Relaxed structures: amorphous SiO2/HfO2 with an oxide layer of 50% Ba and 50% Ge

Each slab has the added oxide between SiO2 below and HfO2 above. Learned potentials melted, quenched and relaxed it. DFT then relaxed only its middle, for up to 12 steps.

A slab (Ba4Ge4Hf24O108Si24), relaxed in r2SCAN:
164
Lattice="10.5 0 0 0 10.5 0 0 0 30" pbc="T T F"
O 8.34 2.939 5.42
O 9.342 5.638 5.659
O 2.795 9.296 5.85
O 4.373 0.968 6.008
O 0.444 3.66 6.018
O 0.24 7.899 5.983
Si 9.357 4.074 6.106
O 2.63 5.498 6.124
O 7.881 7.636 6.38
O 5.598 9.187 6.43
O 5.832 3.13 6.548
Si 9.432 7.019 6.527
O 2.979 3.093 6.625
Si 4.148 9.952 6.555
Si 1.805 4.212 6.75
O 5.072 6.774 6.717
Si 1.552 8.604 6.723
Si 7.42 2.819 6.828
Si 4.413 2.364 6.856
Si 6.339 7.835 6.994
Si 3.541 6.37 7.172
O 8.438 3.956 7.504
O 2.469 7.542 7.587
O 0.802 9.751 7.586
O 7.462 1.465 7.761
O 9.897 6.681 8.067
O 3.784 10.035 8.148
O 1.189 4.68 8.206
O 4.423 2.023 8.444
O 3.766 5.393 8.447
O 6.7 7.83 8.572
Si 0.62 0.262 8.825
O 9.77 1.144 8.812
O 1.883 1.278 8.826
Si 3.447 0.871 9.009
Si 0.252 5.694 9.067
Si 8.202 1.289 9.216
O 7.877 2.695 9.973
Si 3.224 5.767 9.955
O 1.608 6.242 9.961
Si 5.96 7.377 10.022
O 9.618 5.218 10.104
O 4.386 6.942 10.192
O 0.69 9.877 10.168
O 7.887 0.153 10.343
O 6.975 6.149 10.403
O 3.806 0.584 10.53
O 3.438 4.512 10.95
Si 8.388 5.705 11.031
O 6.02 8.572 11.106
Si 7.302 3.038 11.447
O 5.725 3.24 11.435
Si 0.695 9.89 11.777
Si 8.209 0.315 11.96
O 8.028 4.418 11.975
O 8.873 6.95 11.962
Si 3.506 0.752 12.103
Si 4.329 3.792 12.162
O 0.709 8.323 12.203
O 9.779 0.048 12.266
O 1.988 0.172 12.363
O 7.816 1.833 12.411
O 3.612 2.312 12.541
Si 5.814 9.076 12.638
Si 10.202 7.251 12.848
O 4.653 10.288 12.797
O 7.257 9.884 12.873
O 0.409 5.831 13.153
O 4.626 4.805 13.328
O 5.645 8.044 13.827
O 9.704 7.877 14.275
Ba 6.989 5.362 14.369
O 1.307 3.788 14.464
Si 0.373 5.107 14.633
O 6.079 3.057 15.062
Ba 6.047 0.461 15.349
O 2.424 1.153 15.325
O 9.447 4.917 15.294
O 1.771 8.921 15.278
O 1.149 6.263 15.63
Ge 0.403 7.895 15.564
Ge 2.002 2.801 15.725
Ba 4.091 7.169 15.84
O 3.381 3.703 16.26
Ge 5.127 3.41 16.444
Ge 2.404 10.213 16.374
O 8.648 0.367 16.587
O 4.001 9.66 16.55
O 0.77 2.699 16.959
O 10.058 8.36 16.969
O 5.505 5.001 17.133
O 6.424 8.28 17.313
O 5.504 1.987 17.419
Hf 8.137 9.133 17.599
Hf 10.01 1.294 17.709
O 1.258 10.365 17.738
Ba 10.373 5.094 18.088
O 9.185 2.745 18.756
O 1.363 7.044 18.849
O 4.095 6.965 18.91
O 8.934 7.611 18.888
O 6.96 10.195 18.918
O 9.503 10.301 19.016
O 4.047 3.358 19.134
Hf 5.236 5.138 19.195
Hf 0.312 8.655 19.152
O 4.396 10.429 19.278
Hf 5.455 1.763 19.42
Hf 5.537 8.595 19.419
O 6.593 3.711 19.634
O 6.523 6.584 19.689
O 1.829 1.629 20.265
O 1.719 5.014 20.387
Hf 2.747 6.869 20.436
O 1.767 8.897 20.506
Hf 8.323 3.166 20.56
Hf 2.945 0.032 20.662
O 6.982 1.527 20.732
Hf 2.759 3.37 20.663
Hf 8.181 7.03 20.663
Hf 8.205 10.415 20.656
O 9.045 5.123 20.841
O 6.968 8.728 20.907
O 4.214 5.216 21.033
O 4.233 8.523 21.056
O 9.611 8.622 21.061
O 9.463 1.563 21.163
O 4.26 1.704 21.151
O 3.062 3.385 22.74
O 8.313 3.384 22.73
O 3.063 6.884 22.741
O 8.314 6.884 22.73
O 3.062 10.386 22.741
O 8.312 10.385 22.731
O 0.34 3.381 22.93
O 5.587 3.38 22.935
O 0.341 6.882 22.928
O 5.588 6.879 22.934
O 0.339 10.38 22.932
O 5.587 10.38 22.935
Hf 4.474 1.631 23.227
Hf 9.727 1.631 23.215
Hf 4.474 5.13 23.227
Hf 9.726 5.131 23.215
Hf 4.476 8.63 23.226
Hf 9.727 8.63 23.215
Hf 1.809 3.38 24.323
Hf 7.064 3.379 24.317
Hf 1.809 6.88 24.322
Hf 7.063 6.879 24.316
Hf 1.81 10.379 24.323
Hf 7.064 10.379 24.317
O 0.663 1.63 24.743
O 3.104 1.633 24.7
O 5.917 1.629 24.748
O 8.357 1.633 24.687
O 0.662 5.131 24.744
O 3.104 5.13 24.698
O 5.916 5.13 24.748
O 8.356 5.132 24.685
O 0.662 8.629 24.745
O 3.104 8.633 24.697
O 5.916 8.629 24.748
O 8.356 8.632 24.685

A slab (Ba4Ge4Hf24O108Si24), relaxed in r2SCAN:
164
Lattice="10.5 0 0 0 10.5 0 0 0 29" pbc="T T F"
O 6.88 1.986 5.076
O 9.453 3.037 5.066
O 0.9 5.006 5.17
O 8.8 5.603 5.29
O 7.811 8.13 5.311
O 8.746 0.333 5.449
O 3.539 5.602 5.467
O 6.226 5.941 5.569
O 4.389 0.881 5.729
Si 8.409 1.913 5.652
Si 9.922 4.499 5.686
O 1.839 7.519 5.68
O 4.967 3.49 5.775
Si 2.026 5.938 5.933
Si 7.684 6.596 5.912
Si 5.539 1.998 5.999
O 10.185 8.838 5.998
O 2.057 10.131 5.981
Si 4.941 5.082 6.086
Si 8.664 9.329 6.059
Si 1.22 8.806 6.423
Si 3.386 0.126 6.77
O 8.416 2.32 7.223
O 10.035 4.465 7.315
O 5.978 1.661 7.545
O 1.813 5.718 7.534
O 7.998 6.759 7.527
O 3.985 9.291 7.456
O 8.048 9.364 7.579
O 4.933 5.23 7.689
O 3.024 1.074 8.013
O 1.264 8.725 8.044
O 1.68 3.224 8.112
Si 0.859 4.606 8.229
O 5.887 7.891 8.238
Si 7.259 2.281 8.338
Si 7.469 8.053 8.379
Si 4.512 8.521 8.757
Si 2.811 2.387 8.891
O 6.756 3.701 8.966
Si 5.26 4.366 8.989
O 4.203 3.164 9.101
O 10.077 10.399 9.148
Si 0.692 9.253 9.428
O 3.666 7.354 9.495
O 7.853 1.44 9.575
O 0.347 4.884 9.743
O 7.818 8.094 9.936
O 4.869 9.643 9.915
Si 9.169 0.74 10.211
O 5.204 5.309 10.298
O 0.085 8.023 10.284
O 1.9 9.86 10.322
O 2.287 2.07 10.363
O 2.66 5.257 10.71
Si 3.929 6.295 10.741
O 10.159 1.852 10.812
Si 1.142 4.995 11.158
O 8.637 10.199 11.308
Si 7.879 8.777 11.411
Si 1.113 2.099 11.463
Si 5.104 9.975 11.491
O 5.453 0.947 11.947
Si 0.001 7.724 11.887
Si 2.097 9.922 11.929
O 1.064 3.622 12.037
O 6.374 8.982 12
O 0.573 6.207 12.091
O 4.118 6.856 12.181
Ba 6.431 3.257 12.311
O 8.923 7.853 12.281
O 3.652 9.655 12.308
O 1.54 0.873 12.461
O 1.135 8.736 12.55
O 8.35 1.972 13.026
Ba 2.637 6.845 14.178
Ge 8.955 1.302 14.463
O 5.018 3.159 14.508
Ba 5.366 0.547 14.726
O 10.198 5.006 14.738
O 9.252 10.072 14.662
O 0.023 7.732 14.772
O 0.03 1.911 15.043
O 2.387 4.218 15.23
O 7.704 1.65 15.666
Ge 3.798 3.285 15.69
Hf 0.463 3.634 15.837
Ge 10.084 6.438 15.833
O 4.79 8.663 15.848
O 2.086 8.889 15.882
Hf 0.087 9.454 16.057
O 3.261 1.658 16.166
O 8.423 6.135 16.315
Ba 7.305 8.542 16.654
O 0.895 5.77 16.919
Ge 3.456 8.696 16.93
O 9.351 3.497 17.32
O 4.082 4.009 17.317
O 10.057 7.93 17.26
O 9.045 10.44 17.423
O 6.251 0.33 17.511
O 0.979 0.066 17.598
O 6.268 6.471 17.645
Hf 7.831 1.61 17.669
O 1.471 3.277 17.736
O 6.656 3.376 17.724
Hf 7.739 5.063 17.849
O 3.439 7.147 17.899
Hf 2.425 1.347 18.006
Hf 2.495 5.199 18.057
O 3.565 9.992 18.146
Hf 5.256 0.095 19.196
O 3.981 1.806 19.194
Hf 10.389 3.436 19.168
Hf 5.206 3.457 19.176
O 9.217 5.351 19.165
Hf 5.155 6.769 19.207
Hf 10.172 10.385 19.212
O 9.182 1.763 19.283
Hf 10.183 7.274 19.259
O 3.934 5.12 19.508
O 5.881 8.671 19.502
O 8.956 8.723 19.55
O 1.241 5.158 19.624
O 1.188 1.664 19.678
O 6.482 1.716 19.691
O 6.492 5.133 19.701
O 1.069 8.691 19.671
O 0.011 3.438 21.323
O 5.262 3.443 21.332
O 0.01 6.941 21.324
O 5.262 6.943 21.331
O 0.012 10.443 21.328
O 5.263 10.445 21.331
O 2.542 3.444 21.519
O 7.791 3.445 21.525
O 2.541 6.942 21.523
O 7.791 6.946 21.531
O 2.542 10.442 21.522
O 7.792 10.447 21.526
Hf 1.427 1.692 21.805
Hf 6.676 1.696 21.815
Hf 1.429 5.191 21.805
Hf 6.679 5.195 21.816
Hf 1.429 8.692 21.807
Hf 6.68 8.697 21.814
Hf 4.013 3.442 22.914
Hf 9.267 3.443 22.912
Hf 4.015 6.942 22.915
Hf 9.269 6.943 22.915
Hf 4.015 10.442 22.914
Hf 9.266 10.445 22.914
O 0.064 1.694 23.284
O 2.87 1.695 23.33
O 5.312 1.693 23.291
O 8.121 1.696 23.339
O 0.065 5.191 23.28
O 2.87 5.192 23.336
O 5.313 5.194 23.29
O 8.123 5.194 23.341
O 0.065 8.688 23.283
O 2.87 8.693 23.337
O 5.313 8.692 23.287
O 8.123 8.699 23.341

A slab (Ba4Ge4Hf24O108Si24), relaxed in r2SCAN:
164
Lattice="10.5 0 0 0 10.5 0 0 0 30" pbc="T T F"
O 8.882 0.385 5.263
O 0.942 1.291 5.356
O 3.593 0.827 5.49
O 0.524 9.231 5.485
O 6.196 0.616 5.575
O 0.556 6.672 5.717
Si 10.387 0.167 5.843
O 2.601 3.229 5.998
Si 7.65 1.052 6.108
Si 2.325 1.642 6.099
O 7.774 2.646 6.056
O 9.667 4.363 6.214
O 2.803 8.039 6.221
Si 1.197 8.036 6.338
O 5.389 7.23 6.405
Si 4.857 0.524 6.473
O 7.023 5.058 6.478
Si 8.195 3.984 6.835
O 4.294 5.002 6.809
Si 0.125 5.529 6.783
Si 5.708 5.776 7.066
Si 4.173 8.086 7.082
Si 2.924 4.26 7.213
O 4.696 9.592 7.175
O 1.544 5.079 7.443
O 10.269 0.291 7.453
O 7.701 0.554 7.66
O 2.305 1.253 7.702
O 4.858 1.587 7.731
O 9.619 6.216 7.877
O 0.794 8.129 7.935
O 8.339 3.732 8.431
O 8.791 8.791 8.357
Si 8.999 10.402 8.363
Si 3.509 1.893 8.608
O 3.242 3.494 8.618
O 3.883 7.493 8.576
Si 9.894 7.629 8.614
O 5.988 5.991 8.654
Si 5.085 6.957 9.585
O 9.143 0.428 9.873
Si 8.668 3.747 9.991
O 3.438 1.413 10.143
O 6.018 8.138 10.142
O 10.129 7.341 10.2
O 10.217 3.341 10.257
O 8.491 5.237 10.64
O 7.763 2.581 10.661
O 4.34 6.091 10.725
O 6.682 0.14 10.781
Si 8.044 0.992 10.976
Si 5.865 9.309 11.293
O 2.024 3.297 11.428
Si 9.55 6.268 11.356
Si 3.324 2.312 11.531
O 4.514 3.442 11.523
Ba 1.962 9.007 11.517
Si 0.501 3.712 11.64
O 4.321 9.478 11.623
O 0.321 5.34 11.826
Si 4.641 5.015 11.9
O 8.797 0.849 12.403
O 6.196 5.176 12.354
O 8.986 7.179 12.533
O 6.6 8.86 12.665
O 3.269 1.411 12.835
O 10.449 2.888 12.915
O 3.594 5.337 13.093
O 6.968 2.39 13.327
Ge 8.833 2.32 13.515
Ge 6.825 4.106 13.603
O 2.567 7.788 13.604
O 8.525 4.228 13.985
Hf 7.952 8.21 13.96
Si 2.964 6.378 14.238
Ba 4.464 9.688 14.392
Ba 3.159 3.047 14.842
O 6.961 6.757 14.794
O 5.64 4.465 14.875
O 9.178 1.664 15.096
O 1.98 5.447 15.095
O 9.622 8.351 15.083
O 4.307 6.74 15.229
O 7.182 9.75 15.212
Si 5.73 5.984 15.496
O 3.127 0.758 16.088
Ba 10.008 5.192 16.07
Hf 7.919 0.691 16.244
O 6.414 2.082 16.314
Ge 10.047 8.633 16.738
O 1.223 8.053 16.776
O 6.089 5.792 17.033
O 4.391 8.827 17.37
O 9.429 10.187 17.365
O 4.025 3.409 17.567
O 9.239 7.409 17.714
Ge 2.935 0.751 17.767
Hf 2.777 7.806 17.942
O 8.937 3.685 18.001
Hf 5.837 2.395 18.092
O 1.464 4.885 18.234
O 7.154 0.674 18.317
O 1.937 2.086 18.332
O 3.695 5.89 18.256
Si 3.022 4.385 18.367
O 2.168 9.786 18.499
O 4.541 0.805 18.639
O 6.681 7.816 18.584
Hf 5.67 6.06 18.894
Hf 5.424 9.342 19.002
O 6.286 4.09 19.112
Hf 8.513 7.622 19.58
Hf 8.521 4.174 19.749
O 1.591 7.555 19.678
Hf 8.624 0.454 19.783
O 4.274 7.841 19.758
O 9.721 6.015 19.903
O 2.971 4.067 20.024
O 9.762 9.13 19.988
O 0.09 0.902 20.125
Hf 1.469 2.312 20.229
Hf 1.103 5.588 20.158
O 7.292 5.999 20.254
O 7.211 9.489 20.273
Hf 1.223 9.551 20.284
O 7.754 2.277 20.374
O 0.147 3.788 20.494
O 2.603 0.597 20.622
O 4.937 5.879 21.34
O 4.974 2.428 21.384
O 4.899 9.523 21.418
O 8.428 0.493 21.918
O 2.436 5.895 21.918
Hf 4.013 7.664 21.941
O 8.373 7.674 21.905
Hf 4.012 0.769 22.037
Hf 4.007 4.167 22.008
O 8.312 4.224 21.968
O 2.338 9.032 21.965
O 2.527 2.567 22.06
Hf 6.899 2.412 22.279
Hf 6.899 5.915 22.279
Hf 6.899 9.413 22.282
O 6.009 0.662 22.904
O 10.484 2.403 22.936
O 6.011 4.163 22.897
O 10.483 5.908 22.938
O 6.008 7.662 22.906
O 10.483 9.406 22.947
Hf 9.423 4.161 23.639
Hf 9.421 7.661 23.648
Hf 9.421 0.66 23.652
O 3.062 0.659 23.825
O 3.063 4.162 23.824
O 3.066 7.661 23.835
Hf 1.735 2.408 23.872
Hf 1.736 5.909 23.874
Hf 1.736 9.406 23.877
O 8.207 2.41 23.998
O 8.205 5.905 23.994
O 8.204 9.407 24.005
O 0.696 0.661 24.721
O 0.696 4.156 24.712
O 0.695 7.655 24.719

A slab (Ba4Ge4Hf24O108Si24), relaxed in r2SCAN:
164
Lattice="10.5 0 0 0 10.5 0 0 0 30" pbc="T T F"
O 8.595 2.858 5.475
O 10.207 0.818 5.739
O 0.786 3.398 5.651
O 5.875 2.416 5.796
O 2.65 5.409 5.814
O 3.262 2.797 5.95
O 3.583 8.041 6.023
O 1.741 9.798 6.015
Si 10.053 2.413 6.077
O 4.184 0.282 6.235
Si 7.246 3.088 6.376
Si 2.167 3.931 6.355
O 9.866 8.601 6.434
Si 4.482 1.883 6.48
Si 0.245 10.005 6.55
O 5.073 6.066 6.587
Si 3.532 6.531 6.627
O 7.477 7.368 6.625
Si 3.209 9.513 6.611
O 7.181 4.684 6.659
Si 6.567 6.095 7.162
Si 8.673 8.107 7.457
O 10.048 2.59 7.687
O 7.49 2.323 7.785
O 2.063 4.099 7.989
O 4.572 2.184 8.07
O 2.935 6.519 8.148
O 0.291 10.341 8.14
O 3.147 9.309 8.213
O 8.343 9.506 8.252
Si 8.811 2.454 8.707
O 8.938 7.068 8.727
O 6.499 6.269 8.783
Si 2.335 5.307 9.06
Si 9.527 10.202 9.149
Si 4.835 1.623 9.549
O 8.967 1.146 9.613
O 8.842 3.781 9.588
O 4.757 0.045 9.742
Si 7.673 6.785 9.759
Si 3.479 9.519 9.793
O 1.082 5.85 9.963
O 3.531 4.831 10.104
O 6.208 2.165 10.187
O 2.203 10.347 10.355
O 3.586 2.306 10.503
O 9.894 9.439 10.483
O 7.542 8.163 10.577
O 3.792 8.299 10.815
O 7.75 5.647 10.906
Si 8.64 4.322 11.073
Si 3.827 3.784 11.306
Si 0.362 6.108 11.424
Si 8.869 8.61 11.415
Ge 2.242 1.162 11.48
O 9.756 7.267 11.643
O 0.847 1.99 11.751
Si 6.486 2.466 11.771
O 10.043 4.722 11.766
O 7.87 3.275 12.012
O 5.283 3.579 12.029
Si 4.27 8.045 12.413
O 2.769 3.977 12.498
O 3.546 0.849 12.636
O 6.601 1.083 12.569
O 1.4 6.416 12.581
O 5.774 8.278 12.73
O 8.425 9.453 12.682
O 4.052 6.433 12.862
Ge 2.651 5.517 13.404
O 3.178 8.885 13.392
Si 7.712 0.213 13.457
Si 3.234 10.428 13.946
O 8.814 1.172 14.052
Ba 0.14 2.985 14.11
Ba 6.468 6.329 14.428
O 1.919 0.552 14.638
O 6.901 10.043 14.704
O 2.254 5.263 15.02
O 4.32 0.033 15.185
O 8.774 4.219 15.454
O 5.177 8.08 15.568
Si 5.639 9.592 15.647
Ba 2.738 7.556 16.351
O 3.649 2.715 16.456
Ba 8.384 1.095 16.588
Hf 2.322 1.15 16.584
O 0.742 2.264 16.71
O 4.479 5.705 16.795
Ge 8.182 4.467 17.038
O 7.271 5.981 17.083
O 6.157 9.976 17.112
Ge 3.586 4.256 17.222
O 1.712 9.773 17.174
O 6.991 3.204 17.417
O 2.082 4.405 18.173
O 9.44 4.168 18.375
Hf 5.852 6.3 18.541
O 9.963 8.492 18.633
O 2.063 1.297 18.689
O 4.534 8.044 18.66
O 9.986 1.097 18.785
Hf 0.741 2.911 18.808
O 4.59 4.267 18.776
O 7.239 1.002 18.912
O 4.761 1.105 18.908
Hf 0.741 9.965 18.944
Hf 6.116 2.75 19.228
O 7.078 7.822 19.179
Hf 6.056 9.758 19.163
O 6.951 4.937 19.562
O 2.283 6.395 20.167
Hf 8.829 8.168 20.221
O 2.311 9.674 20.17
Hf 3.39 1.151 20.311
Hf 8.664 1.037 20.37
O 2.186 2.978 20.412
Hf 8.709 4.501 20.352
Hf 3.286 4.673 20.359
Hf 3.467 7.965 20.373
O 7.574 9.798 20.584
O 7.548 2.757 20.652
O 10.086 2.919 20.667
O 4.808 6.291 20.716
O 9.562 6.312 20.729
O 4.783 9.797 20.795
O 10.095 9.876 20.816
O 4.733 2.808 20.85
O 8.865 1.082 22.445
O 3.611 4.58 22.449
O 8.86 4.582 22.447
O 8.863 8.074 22.449
O 3.615 1.077 22.451
O 3.614 8.08 22.452
O 0.89 1.075 22.647
O 6.142 1.077 22.638
O 6.138 4.576 22.639
O 6.14 8.077 22.64
O 0.888 4.577 22.652
O 0.89 8.07 22.65
Hf 5.024 2.826 22.93
Hf 10.276 2.826 22.933
Hf 5.024 6.326 22.929
Hf 10.274 6.323 22.939
Hf 5.024 9.827 22.933
Hf 10.277 9.824 22.932
Hf 2.361 1.074 24.037
Hf 7.612 1.077 24.029
Hf 2.362 4.574 24.038
Hf 7.609 4.576 24.03
Hf 2.362 8.073 24.039
Hf 7.609 8.075 24.031
O 3.655 2.825 24.403
O 8.903 2.828 24.402
O 3.658 6.326 24.406
O 8.903 6.325 24.41
O 3.655 9.829 24.409
O 8.903 9.829 24.399
O 1.213 2.825 24.463
O 6.461 2.826 24.456
O 1.215 6.324 24.47
O 6.462 6.327 24.455
O 1.213 9.822 24.462
O 6.463 9.827 24.457

A slab (Ba4Ge4Hf24O108Si24), relaxed in r2SCAN:
164
Lattice="10.5 0 0 0 10.5 0 0 0 29" pbc="T T F"
O 8.186 3.61 5.042
O 2.804 2.815 5.061
O 5.684 2.677 5.208
O 4.209 0.537 5.272
O 9.304 6.249 5.299
O 7.726 0.898 5.426
O 0.268 4.088 5.382
O 0.856 7.983 5.483
Si 4.201 2.12 5.634
Si 7.235 2.443 5.717
Si 9.264 4.665 5.715
O 8.827 8.846 5.725
O 6.186 9.282 5.704
O 3.549 8.567 5.792
Si 1.425 3.113 5.952
Si 9.853 7.605 6.035
Si 4.667 9.713 6.093
Si 7.643 9.903 6.118
O 0.707 1.694 6.346
Si 2.077 8.446 6.467
O 1.689 9.894 7.072
O 4.124 2.274 7.24
O 7.365 2.613 7.339
O 1.978 3.761 7.338
O 8.797 4.752 7.27
Si 0.971 0.713 7.629
O 2.145 7.383 7.7
O 10.065 7.369 7.661
O 4.688 10.034 7.681
O 7.71 10.076 7.728
Si 2.926 2.761 8.207
Si 7.881 3.848 8.257
O 10.11 0.345 8.392
O 1.993 1.491 8.636
Si 0.854 7.152 8.664
O 6.629 4.636 8.896
Si 8.695 10.318 8.975
Si 4.787 10.069 9.274
O 3.537 3.617 9.4
O 0.946 5.674 9.381
O 8.861 3.415 9.459
O 4.789 1.107 9.843
O 8.634 8.906 9.781
O 0.739 8.151 9.913
O 3.503 9.324 9.9
O 8.101 0.911 10.026
O 6.706 6.992 10.006
O 6.091 9.426 9.967
Si 6.511 5.442 10.303
Si 7.241 8.425 10.484
Si 3.82 4.085 10.906
Si 8.894 3.885 11.001
O 5.077 5.1 10.956
Si 1.031 5.367 10.977
O 7.775 5.017 11.242
O 1.325 10.075 11.304
O 10.425 4.221 11.37
O 2.451 4.736 11.45
Si 2.876 9.615 11.376
Si 4.789 1.33 11.462
Si 7.855 1.217 11.594
Si 0.876 8.278 11.578
O 4.128 2.765 11.792
O 0.667 6.601 11.905
O 6.305 1.274 12.005
O 8.536 2.645 11.963
O 3.892 0.152 12.118
O 2.508 8.22 12.126
O 7.502 8.474 12.076
O 8.709 0.249 12.534
O 10.143 8.643 12.597
Ba 0.757 1.687 12.701
Si 8.678 9.164 13.005
O 2.154 0.81 14.439
O 8.385 9.127 14.545
Ba 0.717 5.807 14.92
O 0.445 3.047 14.968
O 3.177 3.336 15.326
O 3.365 6.107 15.411
Ge 1.887 2.142 15.533
O 8.533 5.606 15.466
Ba 3.446 8.627 15.91
Ba 8.277 2.975 16.015
Ge 3.846 4.684 16.26
O 6.664 0.588 16.507
O 5.591 4.382 16.487
O 6.551 7.905 16.543
Hf 8.174 9.754 16.485
Ge 7.897 6.693 16.612
O 1.298 7.587 16.64
O 9.497 0.637 16.888
O 1.814 1.467 17.126
O 9.094 7.911 17.159
O 3.355 4.552 17.983
O 7.265 6.005 18.16
O 7.075 2.709 18.272
O 9.822 5.666 18.3
O 4.734 9.575 18.337
Hf 6.058 0.856 18.428
O 4.634 2.345 18.413
O 9.742 2.925 18.37
Hf 0.471 7.555 18.372
O 7.415 9.578 18.418
Hf 0.4 1.078 18.454
Hf 5.629 4.273 18.5
O 4.856 6.331 18.47
Hf 6.023 7.926 18.663
O 10.411 9.553 18.76
Ge 0.339 4.332 19.072
O 2.339 8.027 19.223
O 1.44 2.999 19.433
O 1.426 5.734 19.417
O 2.155 0.586 19.585
Hf 3.348 6.131 19.77
Hf 3.292 2.385 19.871
Hf 8.306 2.636 19.94
Hf 8.407 6.035 19.941
Hf 3.406 9.577 19.944
O 7.317 0.867 20.046
Hf 8.736 9.561 19.965
O 7.161 4.394 20.133
O 7.331 7.776 20.152
O 9.793 0.949 20.349
O 4.321 4.289 20.331
O 4.588 0.779 20.431
O 9.812 7.686 20.361
O 4.593 7.85 20.43
O 9.737 4.336 20.489
O 3.361 2.556 22.056
O 8.612 2.564 22.059
O 3.367 6.062 22.055
O 8.615 6.061 22.061
O 3.365 9.568 22.059
O 8.616 9.561 22.06
O 0.642 6.06 22.249
O 0.64 2.562 22.255
O 5.89 2.559 22.253
O 5.893 6.062 22.256
O 0.642 9.561 22.257
O 5.894 9.562 22.25
Hf 4.775 0.81 22.543
Hf 10.028 0.811 22.543
Hf 4.779 4.311 22.539
Hf 10.026 4.311 22.544
Hf 4.78 7.812 22.541
Hf 10.028 7.81 22.544
Hf 2.113 2.56 23.643
Hf 7.361 2.56 23.643
Hf 2.114 6.059 23.638
Hf 7.365 6.06 23.646
Hf 2.114 9.561 23.645
Hf 7.363 9.561 23.643
O 3.407 0.812 24.019
O 8.655 0.813 24.014
O 3.408 4.31 24.009
O 8.658 4.312 24.019
O 3.408 7.813 24.011
O 8.658 7.811 24.017
O 0.965 0.811 24.071
O 6.214 0.81 24.07
O 0.967 4.313 24.069
O 6.216 4.311 24.068
O 0.967 7.808 24.07
O 6.217 7.814 24.071

A slab (Ba4Ge4Hf24O108Si24), relaxed in r2SCAN:
164
Lattice="10.5 0 0 0 10.5 0 0 0 29" pbc="T T F"
O 7.322 1.73 5.079
O 6.641 9.567 5.159
O 9.236 10.458 5.188
O 7.495 7.1 5.345
O 0.609 8.67 5.304
O 7.77 4.581 5.397
O 1.306 0.767 5.547
Si 7.697 0.242 5.631
O 10.034 6.24 5.61
O 4.83 7.526 5.747
O 2.22 6.694 5.804
Si 0.179 10.134 5.842
Si 6.352 8.117 5.891
O 3.028 2.708 6.018
Si 7.357 3.101 5.985
Si 8.454 5.959 5.987
O 4.219 4.967 6.107
Si 0.727 7.261 6.105
Si 3.73 6.478 6.371
O 5.844 3.1 6.603
Si 1.938 1.7 6.72
Si 4.263 3.494 6.774
O 8.655 2.882 6.914
O 7.672 0.173 7.265
O 0.671 2.4 7.52
O 6.643 8.289 7.474
O 0.143 10.117 7.472
O 8.443 6.073 7.62
O 0.541 7.594 7.705
O 2.887 0.908 7.806
O 3.634 6.554 7.969
Si 9.725 2.888 8.102
Si 7.491 9.409 8.274
O 3.903 3.24 8.366
Si 0.024 8.908 8.553
O 10.012 4.357 8.736
O 8.904 8.788 8.794
Si 9.044 5.61 9.031
Si 3.419 1.839 9.095
O 9.253 1.933 9.264
Si 3.976 6.765 9.471
O 6.776 10.042 9.595
O 5.288 7.681 9.74
O 4.484 0.864 9.875
O 10.112 6.49 9.906
O 4.397 5.318 10.02
O 0.779 9.083 9.987
O 7.835 5.351 10.091
O 2.732 7.426 10.247
O 2.404 2.392 10.269
Si 5.747 0.19 10.672
Si 1.659 8.265 11.098
Ba 8.483 2.488 11.339
O 1.092 4.573 11.285
Si 0.11 5.866 11.319
Si 5.661 7.805 11.302
Si 2.169 3.345 11.585
Si 4.753 5.149 11.583
O 7.18 7.323 11.705
O 5.425 9.352 11.663
O 6.296 1.201 11.777
O 6.288 4.642 11.8
Si 7.628 5.712 11.758
O 3.629 4.077 11.979
O 0.844 7.148 11.998
O 9.245 5.461 12.124
O 4.73 6.723 12.134
O 2.313 9.251 12.202
O 1.899 2.614 12.968
O 8.928 1.065 13.451
Ba 4.452 2.073 13.617
O 7.395 5.625 13.717
Ge 2.783 9.295 13.901
Ba 7.344 9.602 13.875
O 9.88 3.629 14.142
O 4.289 10.034 14.212
O 4.498 4.901 14.276
Si 9.377 2.114 14.537
Ge 5.912 5.724 14.693
O 2.891 7.649 14.662
O 1.397 9.944 14.787
Ba 1.869 4.887 14.928
O 5.725 7.489 14.943
O 9.787 6.468 15.188
O 7.994 2.649 15.333
Hf 8.681 4.798 15.29
O 10.442 1.524 15.588
Ge 4.206 7.671 15.828
Si 1.245 0.626 15.878
O 2.628 1.438 15.969
O 9.375 9.188 16.011
O 5.223 2.817 16.108
O 6.785 5.206 16.182
Ge 10.048 7.65 16.422
O 7.227 10.489 16.585
Hf 6.888 1.997 16.937
O 4.122 6.331 17.001
O 9.45 4.418 17.077
O 1.143 7.394 17.077
O 4.199 8.929 17.058
O 2.011 3.779 17.303
O 0.821 0.109 17.413
Hf 3.727 2.405 17.37
Hf 9.122 10.249 17.793
O 5.254 1.103 18.038
O 8.71 1.651 18.015
O 6.255 7.533 17.967
Hf 5.881 9.719 17.983
Hf 5.858 5.067 18.115
O 9.305 7.586 18.115
O 6.978 3.388 18.357
O 4.22 3.943 18.61
Hf 9.005 3.817 18.843
Hf 3.938 7.495 18.831
O 7.679 9.514 19.013
O 2.675 1.879 19.125
Hf 0.765 7.389 19.076
Hf 2.021 4.057 19.208
O 7.722 5.527 19.152
O 2.42 6.136 19.205
O 2.391 8.847 19.187
Hf 1.653 0.175 19.273
Hf 7.592 7.46 19.38
O 0.087 2.719 19.581
O 10.424 5.584 19.616
O 10.402 9.478 19.559
O 5.106 6.092 19.69
O 4.963 9.131 19.66
O 1.203 0.565 21.268
O 6.452 0.565 21.258
O 1.202 4.063 21.265
O 6.45 4.067 21.258
O 1.204 7.568 21.264
O 6.451 7.564 21.256
O 3.921 4.065 21.45
O 3.924 0.568 21.451
O 9.177 0.565 21.458
O 9.176 4.067 21.458
O 3.925 7.566 21.458
O 9.174 7.569 21.452
Hf 5.041 2.317 21.737
Hf 10.293 2.317 21.75
Hf 5.038 5.815 21.739
Hf 10.289 5.819 21.743
Hf 5.041 9.318 21.738
Hf 10.293 9.316 21.749
Hf 2.459 0.565 22.849
Hf 7.705 0.564 22.844
Hf 2.454 4.064 22.848
Hf 7.702 4.065 22.844
Hf 2.454 7.565 22.848
Hf 7.702 7.565 22.843
O 1.16 2.317 23.226
O 6.408 2.318 23.211
O 1.157 5.82 23.216
O 6.404 5.816 23.215
O 1.163 9.315 23.223
O 6.409 9.317 23.212
O 3.604 2.316 23.267
O 8.849 2.315 23.271
O 3.599 5.812 23.268
O 8.847 5.818 23.267
O 3.605 9.319 23.267
O 8.851 9.313 23.271
